Relaxed structures: amorphous Fe60P25Ni15

A learned potential made each cell by melting and quenching, and DFT then relaxed it at 0 K.

A cell of the glass, with its volume free (Fe59Ni15P24), relaxed in r2SCAN:
98
Lattice="10.4401 0 0 0 10.4401 0 0 0 10.4401" pbc="T T T"
Ni 8.336 8.709 0.144
P 1.108 0.911 0.411
Fe 10.348 2.828 0.372
Fe 5.174 2.187 0.459
Fe 7.787 3.723 0.493
Fe 2.19 8.229 0.498
Fe 10.176 6.996 0.623
Fe 3.85 4.34 0.676
P 6.316 8.322 0.807
Fe 5.267 6.455 1.36
P 1.697 3.759 1.606
Fe 3.008 1.806 1.764
Fe 2.22 5.959 1.818
Fe 4.743 10.352 1.834
Ni 9.878 0.7 1.906
Fe 9.904 4.919 1.873
Fe 7.355 10.053 1.975
Ni 6.986 1.899 2.149
P 7.466 5.572 2.062
P 9.486 8.986 2.089
Fe 1.939 10.035 2.175
P 9.032 2.69 2.259
Ni 5.759 4.176 2.385
Fe 3.53 7.827 2.524
Fe 0.816 7.72 2.703
P 4.938 2.209 2.985
Fe 3.298 3.807 3.141
Fe 0.946 2.24 3.228
P 4.241 5.779 3.239
Ni 8.706 7.138 3.221
Fe 6.079 8.407 3.169
Fe 8.495 4.369 3.868
P 4.218 9.43 3.931
P 10.404 5.895 3.959
Ni 6.418 5.997 3.996
Fe 0.335 10.344 4.041
Fe 5.753 0.484 4.13
Fe 3.094 1.118 4.135
Fe 8.32 9.751 4.161
Fe 9.215 1.873 4.417
Ni 2.161 5.993 4.363
Fe 2.215 8.727 4.384
Ni 6.531 2.839 4.478
P 7.389 7.776 4.899
P 2.206 3.581 4.965
Fe 4.392 7.374 5.052
Fe 10.403 8.1 5.206
Fe 0.019 4.019 5.302
Fe 4.448 4.686 5.275
P 7.405 0.938 5.546
P 6.837 4.591 5.732
Ni 1.188 1.752 5.788
Fe 8.729 6.04 5.809
P 1.402 10.016 6.018
Fe 6.085 9.331 6.074
Fe 3.692 10.008 6.063
Fe 9.582 0.208 6.351
Fe 5.337 1.555 6.461
Ni 2.299 7.653 6.605
Ni 3.274 2.847 6.694
Fe 7.78 2.842 6.698
Ni 1.947 5.119 6.721
Fe 6.383 6.634 6.681
Fe 8.428 8.509 6.765
P 9.944 2.46 6.934
P 0.308 6.745 6.934
P 3.946 6.049 7.001
Fe 5.365 4.06 7.459
Fe 4.574 8.131 7.52
Fe 9.927 4.794 7.587
Ni 7.338 0.343 7.722
Fe 0.454 9.042 7.801
Fe 2.279 0.694 7.971
Fe 1.232 3.172 8.186
Fe 7.516 5.056 8.228
Fe 4.838 10.369 8.254
P 4.127 2.119 8.597
Fe 6.728 8.307 8.619
P 2.74 8.974 8.645
Fe 3.266 4.561 8.722
Fe 9.192 7.229 8.726
P 8.917 9.721 8.733
Ni 10.4 0.978 8.828
Fe 6.451 2.307 8.863
Fe 8.867 2.897 8.879
Fe 5.211 6.191 9.012
Fe 1.278 7.059 8.984
P 9.409 5.019 9.865
Fe 2.445 2.566 10.043
P 5.855 4.288 9.96
Ni 4.514 8.42 10.077
Fe 1.265 4.958 10.151
Fe 6.203 10.435 10.186
Fe 3.349 0.196 10.26
P 3.294 6.399 10.254
Fe 0.24 9.32 10.343
Fe 8.299 1.14 10.431
Fe 7.458 6.281 10.388

A cell of the glass, with its volume free (Fe61Ni15P26), relaxed in r2SCAN:
102
Lattice="10.5846 0 0 0 10.5846 0 0 0 10.5846" pbc="T T T"
Ni 8.004 6.331 0.06
Fe 5.792 1.819 0.175
Fe 0.247 5.437 0.181
P 7.736 8.486 0.194
Fe 10.475 3.073 0.523
P 10.232 0.818 0.64
Ni 1.666 7.652 0.736
P 3.711 1.745 0.903
Fe 5.533 7.951 0.938
Fe 7.334 0.193 1.241
Fe 2.262 3.583 1.349
Ni 4.651 10.434 1.375
Fe 1.825 10.28 1.526
P 7.041 2.905 1.623
Fe 4.707 3.727 1.744
Fe 8.661 4.555 1.786
P 3.459 8.607 1.76
Fe 9.839 9.459 1.829
Ni 6.395 5.492 1.895
Fe 3.859 6.342 2.017
P 1.664 5.867 2.102
Fe 10.01 6.689 2.102
Ni 7.781 7.671 2.24
Fe 9.08 1.872 2.449
Fe 0.991 1.764 2.539
Fe 0.237 4.244 2.8
Ni 3.39 1.766 3.041
Fe 1.306 8.264 3.02
Fe 6.148 1.34 3.077
P 5.766 7.232 3.087
Fe 5.861 9.538 3.236
P 8.28 10.342 3.437
Fe 2.751 4.5 3.628
Fe 3.114 9.848 3.708
Fe 6.969 3.643 3.771
P 4.651 3.191 4.041
Fe 9.532 8.149 4.008
Fe 0.116 10.43 3.969
P 9.212 3.484 4.125
Fe 5.172 5.398 4.14
Fe 8.473 5.731 4.059
Fe 0.796 6.2 4.328
Fe 3.356 7.109 4.305
Fe 7.109 7.992 4.746
P 2.093 0.949 4.754
Ni 0.573 2.597 4.95
Fe 4.779 0.915 5.019
Ni 8.942 1.378 5.002
Fe 7.091 10.29 5.329
Fe 1.439 8.756 5.356
Fe 4.721 9.082 5.369
Fe 3.085 2.776 5.578
P 1.674 4.438 5.647
P 6.687 5.316 5.815
P 6.882 1.778 5.942
Fe 5.561 3.478 5.982
P 10.268 7.285 6.029
Ni 9.258 9.31 6.137
Fe 3.7 5.267 6.201
Fe 8.145 3.569 6.29
Fe 10.121 4.879 6.25
Fe 0.6 0.374 6.52
Fe 8.19 6.822 6.496
P 3.307 7.682 6.518
Ni 5.489 6.929 6.635
Fe 3.175 0.253 6.681
P 10.072 2.413 6.859
Fe 1.498 6.361 6.929
P 6.663 8.761 7.011
Fe 5.699 0.347 7.309
Fe 8.459 0.942 7.463
P 4.213 2.599 7.486
Fe 1.937 2.436 7.832
Ni 1.799 8.743 7.865
Ni 4.544 8.902 7.956
Fe 7.631 5.21 8.146
P 9.998 9.703 8.146
Ni 6.413 2.651 8.229
Fe 5.222 4.833 8.204
Fe 9.908 6.216 8.409
Fe 8.298 8.137 8.49
P 2.05 0.199 8.599
Fe 10.308 3.814 8.552
Fe 3.64 6.666 8.56
Fe 10.458 1.368 8.918
Fe 6.13 7.158 9.106
P 7.027 0.81 9.217
Fe 4.168 0.856 9.174
P 1.351 7.04 9.234
Fe 3.995 3.38 9.741
P 1.648 3.778 9.671
Fe 5.923 9.621 9.872
Fe 8.787 10.234 9.917
P 8.848 4.48 10.007
Fe 3.259 9.283 10.049
Fe 0.737 9.685 10.037
Fe 6.544 4.225 10.286
Fe 1.833 1.533 10.417
Fe 8.326 2.273 10.378
Ni 9.913 7.835 10.443
Ni 2.716 5.538 10.454
P 4.896 5.743 10.539

A cell of the glass, with its volume free (Fe59Ni15P24), relaxed in r2SCAN:
98
Lattice="10.471 0 0 0 10.471 0 0 0 10.471" pbc="T T T"
Fe 2.817 7.235 0.01
Ni 9.644 4.567 0.226
Fe 5.003 5.871 0.266
Ni 6.486 10.072 0.432
Fe 9.267 7.234 0.51
Fe 5.688 1.906 0.822
Ni 8.24 1.126 1.018
Fe 3.415 3.519 1.222
Ni 1.443 5.218 1.194
P 10.022 2.382 1.294
P 7.92 8.699 1.388
Fe 2.044 9.891 1.472
P 3.471 1.289 1.56
Fe 10.037 9.641 1.57
Fe 7.44 5.995 1.749
Ni 1.091 7.553 1.763
Fe 5.639 4.107 1.858
Fe 5.757 7.992 1.875
P 10.001 5.815 2.03
P 3.559 8.426 1.983
Fe 8.18 3.509 2.167
Ni 1.448 1.792 2.261
Fe 4.912 10.31 2.323
Fe 3.373 6.211 2.361
P 2.203 4.112 2.967
Fe 6.849 1.774 3.067
Fe 9.478 7.779 3.121
P 5.507 6.133 3.154
Ni 7.408 9.674 3.244
Fe 9.307 1.149 3.29
Fe 4.522 2.341 3.363
Fe 0.041 3.514 3.466
Fe 8.871 5.285 3.835
Fe 2.168 8.247 3.775
Ni 0.618 10.034 3.761
Fe 3.121 0.179 3.942
Fe 1.012 6.043 4.011
Fe 6.602 4.352 4.069
Fe 4.032 4.563 4.168
Fe 7.368 7.141 4.24
Fe 4.748 8.371 4.179
P 5.67 0.282 4.342
P 1.238 1.589 4.451
P 9.116 9.373 4.638
Fe 8.461 2.842 4.759
Fe 7.682 0.645 5.443
Fe 3.08 6.57 5.442
Fe 5.963 2.438 5.54
Fe 5.556 6.228 5.513
Fe 3.4 2.338 5.577
P 9.884 4.514 5.644
Fe 0.729 8.407 5.705
Fe 6.545 8.995 5.662
Fe 10.028 0.697 5.845
Fe 9.417 6.771 5.784
P 3.121 8.813 5.841
P 2.743 4.442 6.062
Fe 1.818 0.094 6.178
Fe 4.541 0.11 6.196
Fe 0.899 2.949 6.209
Fe 7.623 4.895 6.217
Fe 4.883 4.29 6.694
Fe 1.06 5.684 6.691
P 7.266 7.168 6.782
Fe 8.751 8.983 6.844
Ni 4.763 7.949 6.98
Fe 8.833 2.788 7.201
P 2.87 1.379 7.582
P 8.768 0.598 7.791
Ni 4.901 2.017 7.802
P 6.697 3.459 7.839
P 0.258 7.456 7.794
Ni 2.397 8.243 7.99
Fe 0.276 9.775 8.011
Ni 3.582 5.906 8.121
Fe 0.682 1.597 8.192
Fe 2.575 3.542 8.178
Fe 6.24 5.749 8.322
Fe 6.62 9.465 8.29
P 0.117 3.894 8.397
Fe 8.631 7.363 8.6
Fe 7.12 1.523 9.075
P 4.744 7.537 9.068
Ni 0.958 5.771 9.193
P 5.175 0.532 9.363
Fe 4.87 3.759 9.496
Fe 9.27 2.352 9.59
P 2.077 9.851 9.571
Fe 8.726 9.708 9.703
Fe 3.09 1.42 9.824
P 7.904 5.749 9.925
Ni 0.591 8.269 9.88
P 2.896 4.936 10.018
Fe 6.747 7.711 10.141
Fe 1.293 3.105 10.328
Fe 7.141 3.705 10.334
Fe 4.158 9.266 10.332
Ni 0.487 0.658 10.449

A cell of the glass, with its volume free (Fe61Ni15P26), relaxed in r2SCAN:
102
Lattice="10.5804 0 0 0 10.5804 0 0 0 10.5804" pbc="T T T"
Ni 5.505 0.681 0.042
P 9.963 6.911 0.048
P 1.281 0.584 0.164
Fe 1.844 5.717 0.173
Fe 6.927 7.455 0.191
Fe 1.133 2.937 0.265
Fe 4.237 6.124 0.294
Fe 5.25 3.279 0.515
Ni 9.773 1.314 0.738
Fe 4.733 8.73 0.653
P 7.666 0.602 0.857
Fe 9.099 9.185 0.916
Fe 6.554 5.31 1.05
P 2.475 7.975 1.164
P 9.841 3.451 1.449
Fe 2.994 3.727 1.42
Fe 7.656 2.862 1.533
Fe 8.915 5.533 1.502
Ni 2.777 10.387 1.627
P 4.114 1.602 1.735
Fe 6.866 9.304 1.814
Fe 0.25 7.504 2.074
Ni 0.732 4.854 2.354
P 4.734 4.91 2.362
Fe 0.24 10.081 2.366
Fe 2.902 6.222 2.52
P 7.609 7.086 2.461
Fe 6.125 0.911 2.581
Fe 5.326 7.11 2.569
Fe 0.769 2.333 2.91
P 4.908 9.363 2.863
Fe 8.685 0.555 2.987
Fe 2.624 8.537 3.39
Ni 8.746 8.694 3.424
Fe 5.061 3.041 3.481
Fe 7.027 4.886 3.504
Fe 9.187 3.611 3.583
P 1.861 0.218 3.691
P 7.201 2.513 3.74
Fe 9.475 6.321 3.795
Fe 4.02 0.471 3.897
Fe 2.813 4.167 3.862
P 1.215 6.488 3.944
Fe 0.409 8.61 4.527
Ni 6.987 7.091 4.623
Fe 6.642 9.819 4.561
Fe 4.892 5.517 4.675
Fe 4.579 8.168 4.837
Fe 0.673 4.519 4.873
Ni 0.118 0.608 4.953
Ni 2.08 2.07 5.063
Fe 8.298 1.416 5.225
P 9.004 9.868 5.245
P 10.152 2.73 5.414
Fe 5.731 1.507 5.477
P 4.072 3.067 5.522
Ni 8.775 5.029 5.612
Fe 2.748 6.588 5.632
Fe 2.36 9.811 5.7
Fe 6.742 3.716 5.789
P 4.629 10.237 5.983
Fe 8.707 7.776 6.146
Fe 0.309 6.665 6.159
Fe 2.35 4.223 6.603
P 4.824 6.719 6.723
Fe 6.27 8.573 6.678
P 1.301 0.882 6.89
Fe 6.926 5.986 7.003
Ni 0.044 9.468 6.967
Ni 4.747 4.519 7.052
Fe 9.704 1.491 7.243
Ni 3.519 1.634 7.157
P 7.283 1.751 7.163
Ni 10.484 3.983 7.293
Fe 3.803 8.676 7.333
Fe 8.124 10.04 7.388
P 1.685 8.076 7.455
P 9.264 5.814 7.554
Fe 5.701 0.253 7.938
Fe 8.058 3.771 8.016
Fe 3.141 6.134 8.208
P 7.431 7.736 8.402
Fe 1.458 2.29 8.566
Fe 5.573 2.68 8.632
Fe 2.027 10.21 8.596
P 1.514 4.644 8.703
Ni 0.574 6.696 8.747
Fe 5.232 7.69 8.982
Ni 9.339 8.357 9.037
Fe 5.764 5.267 9.136
Fe 10.122 0.052 9.151
P 9.833 2.542 9.169
P 4.206 9.919 9.331
Fe 7.83 1.487 9.37
Fe 3.526 3.923 9.387
Fe 8.175 5.857 9.479
Fe 2.86 8.033 9.58
Fe 7.19 9.695 9.668
Fe 3.31 1.531 9.937
Fe 10.211 4.612 10.007
P 7.247 3.764 10.104
Fe 0.729 8.869 10.531
